Relaxed surfaces of InTa3 (Pm-3n)

Miller indices refer to the conventional cell with roughly a = 5.3 Å. A slab's termination, or an adsorbate's site, needn't be the most stable one. Unless it was free, the lattice is the bulk crystal's, which may come from another functional.

A (211) slab (10 In and 30 Ta atoms), relaxed in r2SCAN+rVV10:
40
Lattice="7.468 0 0 0 9.1464 0 0 0 24.6012" pbc="T T F"
Ta 1.111 2.563 7.744
Ta 6.357 7.136 7.744
In 3.804 1.33 7.821
In 3.664 5.904 7.821
Ta 5.817 3.528 8.059
Ta 1.651 8.101 8.059
Ta 6.764 0.76 8.65
Ta 0.704 5.333 8.65
Ta 2.759 3.77 9.638
Ta 4.709 8.344 9.638
Ta 1.847 0.725 10.026
Ta 5.621 5.299 10.026
In 0.038 3.024 10.316
In 7.43 7.598 10.316
Ta 4.724 2.278 10.572
Ta 2.744 6.851 10.572
Ta 6.483 0.745 11.767
Ta 0.985 5.318 11.767
In 3.734 0 12.301
Ta 1.993 2.287 12.301
In 3.734 4.573 12.301
Ta 5.475 6.86 12.301
Ta 6.483 3.828 12.834
Ta 0.985 8.401 12.834
Ta 4.724 2.295 14.029
Ta 2.744 6.869 14.029
In 0.038 1.549 14.285
In 7.43 6.122 14.285
Ta 1.847 3.848 14.575
Ta 5.621 8.421 14.575
Ta 2.759 0.803 14.964
Ta 4.709 5.376 14.964
Ta 6.764 3.813 15.952
Ta 0.704 8.386 15.952
Ta 5.817 1.045 16.543
Ta 1.651 5.618 16.543
In 3.804 3.243 16.78
In 3.664 7.816 16.78
Ta 1.111 2.01 16.857
Ta 6.357 6.583 16.857

A (210) slab (20 In and 60 Ta atoms), relaxed in r2SCAN+rVV10:
80
Lattice="5.2807 0 0 0 23.6159 0 0 0 26.708" pbc="T T F"
In 0 23.482 7.408
In 2.64 3.374 8.332
Ta 0 4.773 8.349
In 2.64 15.174 8.262
Ta 0 16.569 8.331
Ta 2.64 0.35 8.63
Ta 2.64 12.098 8.658
Ta 2.64 6.303 8.795
Ta 1.39 9.513 8.846
Ta 3.89 9.513 8.846
Ta 2.64 18.091 8.788
Ta 1.364 21.288 8.833
Ta 3.916 21.288 8.833
Ta 0 2.312 9.154
Ta 0 14.189 9.245
In 0 7.17 9.841
In 0 18.937 9.847
Ta 0 11.72 10.148
Ta 0 23.593 10.367
Ta 2.64 13.603 10.837
Ta 2.64 1.744 10.881
Ta 1.331 4.728 10.855
Ta 3.95 4.728 10.855
Ta 1.332 16.484 10.855
Ta 3.948 16.484 10.855
Ta 2.64 7.748 10.978
Ta 2.64 19.512 10.992
In 2.64 10.686 11.134
In 2.64 22.451 11.105
Ta 0 9.474 11.711
Ta 0 21.233 11.671
In 0 2.389 12.093
In 0 14.106 12.125
Ta 0 7.066 12.79
Ta 0 18.881 12.802
Ta 1.314 0.042 13.316
Ta 3.966 0.042 13.316
Ta 2.64 2.941 13.275
Ta 2.64 14.775 13.287
In 2.64 5.904 13.354
Ta 2.64 8.867 13.433
Ta 1.314 11.766 13.392
Ta 3.966 11.766 13.392
In 2.64 17.712 13.354
Ta 2.64 20.649 13.421
Ta 0 4.742 13.918
Ta 0 16.543 13.906
In 0 9.419 14.615
In 0 21.318 14.583
Ta 0 2.334 14.997
Ta 0 14.191 15.037
In 2.64 1.122 15.574
In 2.64 12.973 15.603
Ta 2.64 4.06 15.73
Ta 2.64 15.912 15.716
Ta 2.64 10.064 15.827
Ta 1.331 7.079 15.852
Ta 3.95 7.079 15.852
Ta 1.332 18.94 15.853
Ta 3.948 18.94 15.853
Ta 2.64 21.82 15.871
Ta 0 11.83 16.341
Ta 0 0.088 16.56
In 0 4.638 16.867
In 0 16.487 16.861
Ta 0 21.235 17.463
Ta 0 9.496 17.554
Ta 1.39 2.295 17.862
Ta 3.89 2.295 17.862
Ta 2.64 5.505 17.913
Ta 1.364 14.136 17.875
Ta 3.916 14.136 17.875
Ta 2.64 17.332 17.92
Ta 2.64 11.458 18.078
Ta 2.64 23.326 18.05
Ta 0 7.035 18.359
In 2.64 8.433 18.376
Ta 0 18.855 18.377
In 2.64 20.25 18.446
In 0 11.942 19.3

A (100) slab (12 In and 36 Ta atoms), relaxed in r2SCAN+rVV10 with the first 16 atoms held:
48
Lattice="7.468 0 0 0 7.468 0 0 0 29.4219" pbc="T T F"
In 0 0 12.731
Ta 4.668 0.934 12.731
Ta 6.535 2.801 12.731
In 3.734 3.734 12.731
Ta 0.934 4.668 12.731
Ta 2.801 6.535 12.731
Ta 1.867 1.867 14.051
Ta 5.601 5.601 14.051
In 3.734 0 15.371
Ta 6.535 0.934 15.371
Ta 4.668 2.801 15.371
In 0 3.734 15.371
Ta 2.801 4.668 15.371
Ta 0.934 6.535 15.371
Ta 1.867 1.867 16.691
Ta 5.601 5.601 16.691
In 0 0 7.223
In 3.734 3.734 7.217
Ta 4.67 0.938 7.703
Ta 6.53 2.798 7.703
Ta 0.938 4.67 7.703
Ta 2.798 6.53 7.703
Ta 1.869 1.869 8.615
Ta 5.599 5.599 8.615
Ta 6.531 0.937 10.036
Ta 4.673 2.795 10.032
Ta 2.795 4.673 10.032
Ta 0.937 6.531 10.036
In 3.734 0 10.19
In 0 3.734 10.19
Ta 1.865 1.865 11.405
Ta 5.603 5.603 11.405
In 0 0 17.924
In 3.734 3.734 17.887
Ta 4.681 0.909 18.035
Ta 6.559 2.787 18.035
Ta 0.909 4.681 18.035
Ta 2.787 6.559 18.035
Ta 1.828 1.828 19.477
Ta 5.64 5.64 19.477
Ta 4.725 2.743 20.339
Ta 2.743 4.725 20.339
Ta 6.589 0.879 20.484
Ta 0.879 6.589 20.484
In 3.734 0 20.962
In 0 3.734 20.962
Ta 2.628 2.628 21.922
Ta 4.84 4.84 21.922

A (100) slab (12 In and 36 Ta atoms), relaxed in r2SCAN+rVV10:
48
Lattice="7.468 0 0 0 7.468 0 0 0 30.742" pbc="T T F"
Ta 1.867 1.867 7.6
In 7.385 3.817 8.522
In 3.817 7.385 8.522
Ta 6.649 1.013 8.955
Ta 4.553 2.721 8.955
Ta 2.721 4.553 8.955
Ta 1.013 6.649 8.955
Ta 5.601 5.601 9.967
Ta 1.867 1.867 10.082
Ta 4.684 0.927 11.342
Ta 6.518 2.807 11.342
Ta 0.927 4.684 11.342
Ta 2.807 6.518 11.342
In 3.744 3.744 11.503
In 7.458 7.458 11.503
Ta 5.601 5.601 12.694
Ta 1.867 1.867 12.771
In 7.465 3.737 14.011
In 3.737 7.465 14.011
Ta 6.537 0.934 14.074
Ta 4.665 2.8 14.074
Ta 2.8 4.665 14.074
Ta 0.934 6.537 14.074
Ta 5.601 5.601 15.349
Ta 1.867 1.867 15.393
In 0.003 0.003 16.731
Ta 4.668 0.931 16.668
Ta 6.534 2.803 16.668
In 3.731 3.731 16.731
Ta 0.931 4.668 16.668
Ta 2.803 6.534 16.668
Ta 1.867 1.867 18.048
Ta 5.601 5.601 17.971
In 3.724 0.01 19.239
In 0.01 3.724 19.239
Ta 6.541 0.95 19.4
Ta 4.661 2.784 19.4
Ta 2.784 4.661 19.4
Ta 0.95 6.541 19.4
Ta 5.601 5.601 20.66
Ta 1.867 1.867 20.775
Ta 4.747 0.819 21.787
Ta 6.455 2.915 21.787
Ta 0.819 4.747 21.787
Ta 2.915 6.455 21.787
In 0.083 0.083 22.22
In 3.651 3.651 22.22
Ta 5.601 5.601 23.142

A (311) slab (28 In and 84 Ta atoms), relaxed in r2SCAN+rVV10 with the first 42 atoms held:
112
Lattice="12.935 0 0 -4.3117 14.3001 0 0 0 26.0453" pbc="T T F"
In 6.467 5.85 11.032
In 4.312 13 11.032
Ta 7.006 1.138 11.43
Ta 10.24 1.138 11.43
Ta 0 2.925 11.43
Ta 4.851 8.288 11.43
Ta 8.084 8.288 11.43
Ta -2.156 10.075 11.43
In 0 0 11.829
In -2.156 7.15 11.829
Ta 10.779 4.225 12.227
Ta 0.539 6.013 12.227
Ta 3.773 6.013 12.227
Ta 8.623 11.375 12.227
Ta -1.617 13.163 12.227
Ta 1.617 13.163 12.227
In 4.312 1.3 12.625
In 2.156 8.45 12.625
Ta 2.695 3.738 13.023
Ta 5.929 3.738 13.023
Ta 8.623 5.525 13.023
Ta 0.539 10.888 13.023
Ta 3.773 10.888 13.023
Ta 6.467 12.675 13.023
In 8.623 2.6 13.421
In 6.467 9.75 13.421
Ta 1.617 1.463 13.819
Ta 11.318 1.463 13.819
Ta 6.467 6.825 13.819
Ta -0.539 8.613 13.819
Ta 9.162 8.613 13.819
Ta 4.312 13.975 13.819
In 0 3.9 14.217
In -2.156 11.05 14.217
Ta 6.467 0.975 14.615
Ta -1.617 6.338 14.615
Ta 1.617 6.338 14.615
Ta 4.312 8.125 14.615
Ta -3.773 13.488 14.615
Ta -0.539 13.488 14.615
In 4.312 5.2 15.013
In 2.156 12.35 15.013
In 2.007 0.682 7.629
In -0.074 7.884 7.696
Ta 8.36 13.102 7.732
Ta 1.864 5.568 7.781
Ta -0.352 12.72 7.797
Ta 1.364 10.398 8.247
Ta 3.504 3.161 8.273
Ta 0.667 3.289 8.396
In 6.628 1.756 8.504
Ta 6.811 4.759 8.507
In 4.291 8.911 8.465
Ta -1.533 10.365 8.472
Ta 4.699 11.835 8.518
Ta 9.424 0.41 8.914
Ta 6.987 7.656 8.993
Ta 4.401 5.949 9.114
Ta 2.257 13.086 9.081
Ta 12.447 0.99 9.203
In 10.693 3.318 9.247
Ta 10.326 8.036 9.153
In 8.534 10.394 9.209
Ta -0.492 5.742 9.662
Ta -2.69 12.841 9.66
Ta 4.373 0.293 9.788
Ta 2.146 7.407 9.821
Ta 9.098 5.835 9.912
Ta 6.997 12.873 9.972
Ta 4.961 3.385 10.45
In 2.18 4.558 10.392
In 0.019 11.732 10.389
Ta 2.179 1.662 10.531
Ta 2.745 10.552 10.478
Ta 0.004 8.837 10.59
Ta 5.937 10.48 10.621
Ta 8.112 3.431 10.654
Ta 4.29 2.26 15.415
Ta 2.174 9.367 15.407
Ta 10.218 4.092 15.468
Ta 8.03 11.253 15.508
Ta 6.948 3.995 15.58
Ta 4.8 11.168 15.575
In 8.594 6.488 15.653
In 6.437 13.673 15.656
Ta 2.128 3.728 16.125
Ta -0.013 10.776 16.103
Ta 7.014 8.87 16.216
Ta 9.167 1.744 16.26
Ta 12.327 1.821 16.375
Ta 10.228 8.928 16.384
In 2.188 0.756 16.803
In 0.075 7.841 16.826
Ta -0.111 4.885 16.895
Ta -2.291 12.142 16.853
Ta 3.812 13.574 16.936
Ta 5.982 6.421 16.952
Ta 2.88 6.405 17.06
Ta 0.577 13.411 17.095
In 6.483 1.747 17.544
Ta 4.625 4.102 17.536
Ta 2.481 11.179 17.525
Ta 10.638 6.227 17.577
In 4.405 8.942 17.584
Ta 8.415 13.426 17.633
Ta 8.211 4.638 17.798
Ta 6.1 11.77 17.769
Ta 8.362 7.542 18.241
Ta 10.456 0.362 18.269
Ta -1.312 10.153 18.323
In 10.799 3.355 18.365
In 8.711 10.512 18.399

A (210) slab (10 In and 30 Ta atoms), relaxed in r2SCAN+rVV10 with the first 16 atoms held:
40
Lattice="5.2807 0 0 0 11.808 0 0 0 26.1176" pbc="T T F"
Ta 2.64 1.771 10.992
Ta 1.32 4.723 10.992
Ta 3.961 4.723 10.992
Ta 2.64 7.675 10.992
In 2.64 10.627 10.992
Ta 0 9.446 11.583
In 0 2.362 12.173
Ta 0 7.085 12.764
Ta 1.32 0 13.354
Ta 3.961 0 13.354
Ta 2.64 2.952 13.354
In 2.64 5.904 13.354
Ta 2.64 8.856 13.354
Ta 0 4.723 13.944
In 0 9.446 14.535
Ta 0 2.362 15.125
In 0 11.709 7.439
In 2.64 3.375 8.421
Ta 0 4.731 8.394
Ta 2.64 0.388 8.644
Ta 2.64 6.266 8.814
Ta 1.364 9.47 8.775
Ta 3.917 9.47 8.775
Ta 0 2.317 9.231
In 0 7.128 9.823
Ta 0 0.017 10.398
In 2.64 1.112 15.593
Ta 2.64 4.067 15.783
Ta 1.33 7.113 15.843
Ta 3.951 7.113 15.843
Ta 2.64 9.998 15.837
Ta 0 0.04 16.525
In 0 4.674 16.904
Ta 0 9.411 17.448
Ta 1.388 2.293 17.872
Ta 3.893 2.293 17.872
Ta 2.64 5.526 17.942
Ta 2.64 11.492 18.037
Ta 0 7.049 18.384
In 2.64 8.44 18.434

A (310) slab (14 In and 42 Ta atoms), relaxed in r2SCAN+rVV10 with the first 20 atoms held:
56
Lattice="5.2807 0 0 0 16.699 0 0 0 26.1718" pbc="T T F"
Ta 2.64 7.097 11.207
Ta 0 11.272 11.207
In 0 1.67 11.625
In 2.64 10.019 11.625
Ta 0 8.767 12.042
Ta 2.64 12.942 12.042
Ta 1.32 15.864 12.46
Ta 3.961 15.864 12.46
Ta 2.64 2.087 12.877
Ta 0 6.262 12.877
In 2.64 5.01 13.295
In 0 13.359 13.295
Ta 0 3.757 13.712
Ta 2.64 7.932 13.712
Ta 1.32 10.854 14.13
Ta 3.961 10.854 14.13
Ta 0 1.252 14.547
Ta 2.64 13.777 14.547
In 2.64 0 14.965
In 0 8.349 14.965
Ta 1.345 14.178 7.775
Ta 3.936 14.178 7.775
Ta 2.64 0.109 7.916
In 2.64 3.22 7.919
In 0 11.555 8.074
Ta 0 4.582 8.175
Ta 0 2.114 8.742
Ta 2.64 6.059 8.81
Ta 1.358 9.224 9.258
Ta 3.922 9.224 9.258
Ta 2.64 12.033 9.36
Ta 0 16.286 9.415
In 0 6.744 9.953
In 2.64 15.046 10.119
Ta 2.64 1.294 10.255
Ta 0 13.754 10.333
Ta 1.33 4.173 10.663
Ta 3.951 4.173 10.663
Ta 2.64 2.902 15.411
Ta 0 15.432 15.41
Ta 1.318 5.82 15.915
Ta 3.963 5.82 15.915
Ta 0 12.958 16.205
Ta 2.64 8.772 16.276
In 0 3.254 16.627
In 2.64 11.799 16.772
Ta 0 10.382 16.954
Ta 2.64 14.83 17.079
Ta 1.37 0.798 17.352
Ta 3.91 0.798 17.352
Ta 2.64 3.922 17.791
Ta 0 7.986 17.864
Ta 0 5.42 18.364
In 0 15.079 18.351
In 2.64 6.737 18.619
Ta 2.64 9.563 18.618
